Relaxed crystal structures

Hf8C3N4 (C2/m), relaxed in r2SCAN:
{"group": "C2/m", "cell": {"a": 9.123, "b": 9.141, "c": 6.459, "beta": 134.86}, "sites": [["Hf", "4g", 0, 0.2483, 0], ["Hf", "4h", 0, 0.255, 0.5], ["Hf", "4i", 0.2543, 0, 0.4996], ["Hf", "4i", 0.2548, 0, 0.0117], ["C", "2a", 0, 0, 0], ["C", "4f", 0.25, 0.25, 0.5], ["N", "2b", 0, 0.5, 0], ["N", "2d", 0, 0.5, 0.5], ["N", "4e", 0.25, 0.25, 0]]}

Hf4N5 (R-3m), relaxed in r2SCAN:
{"group": "R-3m", "cell": {"a": 3.344, "c": 33.304}, "sites": [["Hf", "6c", 0, 0, 0.2942], ["Hf", "6c", 0, 0, 0.1237], ["N", "3a", 0, 0, 0], ["N", "6c", 0, 0, 0.4067], ["N", "6c", 0, 0, 0.1927]]}

Hf11N12 (R-3m), relaxed in r2SCAN:
{"group": "R-3m", "cell": {"a": 3.231, "c": 89.826}, "sites": [["Hf", "3a", 0, 0, 0], ["Hf", "6c", 0, 0, 0.304], ["Hf", "6c", 0, 0, 0.0587], ["Hf", "6c", 0, 0, 0.4214], ["Hf", "6c", 0, 0, 0.1173], ["Hf", "6c", 0, 0, 0.184], ["N", "6c", 0, 0, 0.3471], ["N", "6c", 0, 0, 0.3782], ["N", "6c", 0, 0, 0.261], ["N", "6c", 0, 0, 0.2298], ["N", "6c", 0, 0, 0.4639], ["N", "6c", 0, 0, 0.1565]]}

Hf6C2N5 (R-3m), relaxed in r2SCAN:
{"group": "R-3m", "cell": {"a": 3.334, "c": 49.555}, "sites": [["Hf", "6c", 0, 0, 0.3594], ["Hf", "6c", 0, 0, 0.0818], ["Hf", "6c", 0, 0, 0.1965], ["C", "6c", 0, 0, 0.4354], ["N", "3a", 0, 0, 0], ["N", "6c", 0, 0, 0.2834], ["N", "6c", 0, 0, 0.149]]}

Hf6C2N5 (R-3m), no spin, relaxed in r2SCAN:
{"group": "R-3m", "cell": {"a": 3.325, "c": 49.387}, "sites": [["Hf", "6c", 0, 0, 0.36], ["Hf", "6c", 0, 0, 0.0803], ["Hf", "6c", 0, 0, 0.1959], ["N", "6c", 0, 0, 0.4368], ["N", "3a", 0, 0, 0], ["C", "6c", 0, 0, 0.2806], ["N", "6c", 0, 0, 0.149]]}

Hf6C2N5 (P-3m1), relaxed in r2SCAN:
{"group": "P-3m1", "cell": {"a": 3.245, "c": 16.891}, "sites": [["Hf", "2d", "1/3", "2/3", 0.0758], ["Hf", "2c", 0, 0, 0.2336], ["Hf", "2d", "1/3", "2/3", 0.6099], ["C", "2d", "1/3", "2/3", 0.3089], ["N", "1a", 0, 0, 0], ["N", "2d", "1/3", "2/3", 0.8478], ["N", "2c", 0, 0, 0.4572]]}

Hf6C2N5 (C2/m), relaxed in r2SCAN:
{"group": "C2/m", "cell": {"a": 5.622, "b": 3.26, "c": 16.651, "beta": 92.27}, "sites": [["Hf", "4i", 0.3418, 0, 0.0769], ["Hf", "4i", 0.028, 0, 0.2372], ["Hf", "4i", 0.7151, 0, 0.3957], ["C", "4i", 0.37, 0, 0.3132], ["N", "2a", 0, 0, 0], ["N", "4i", 0.685, 0, 0.1542], ["N", "4i", 0.058, 0, 0.4624]]}

Hf6(CN2)C2N3 (P-3m1), relaxed in r2SCAN:
{"group": "P-3m1", "cell": {"a": 3.243, "c": 18.26}, "sites": [["Hf", "2d", "1/3", "2/3", 0.0704], ["Hf", "2c", 0, 0, 0.2165], ["Hf", "2d", "1/3", "2/3", 0.6465], ["C", "2d", "1/3", "2/3", 0.2876], ["C", "1b", 0, 0, 0.5], ["N", "1a", 0, 0, 0], ["N", "2d", "1/3", "2/3", 0.8601], ["N", "2c", 0, 0, 0.4327]]}

HfC3 (P-3), relaxed in r2SCAN:
{"group": "P-3", "cell": {"a": 6.591, "c": 12.948}, "sites": [["Hf", "1b", 0, 0, 0.5], ["Hf", "3f", 0.5, 0, 0.5], ["Hf", "2d", "1/3", "2/3", 0.3051], ["Hf", "6g", 0.3341, 0.1612, 0.3017], ["C", "2d", "1/3", "2/3", 0.6076], ["C", "6g", 0.1674, 0.3341, 0.3937], ["C", "2c", 0, 0, 0.1377], ["C", "6g", 0.1437, 0.4299, 0.135], ["C", "6g", 0.8557, 0.572, 0.1256], ["C", "2d", "1/3", "2/3", 0.1255], ["C", "6g", 0.4767, 0.0959, 0.1309], ["C", "6g", 0.1921, 0.238, 0.133]]}
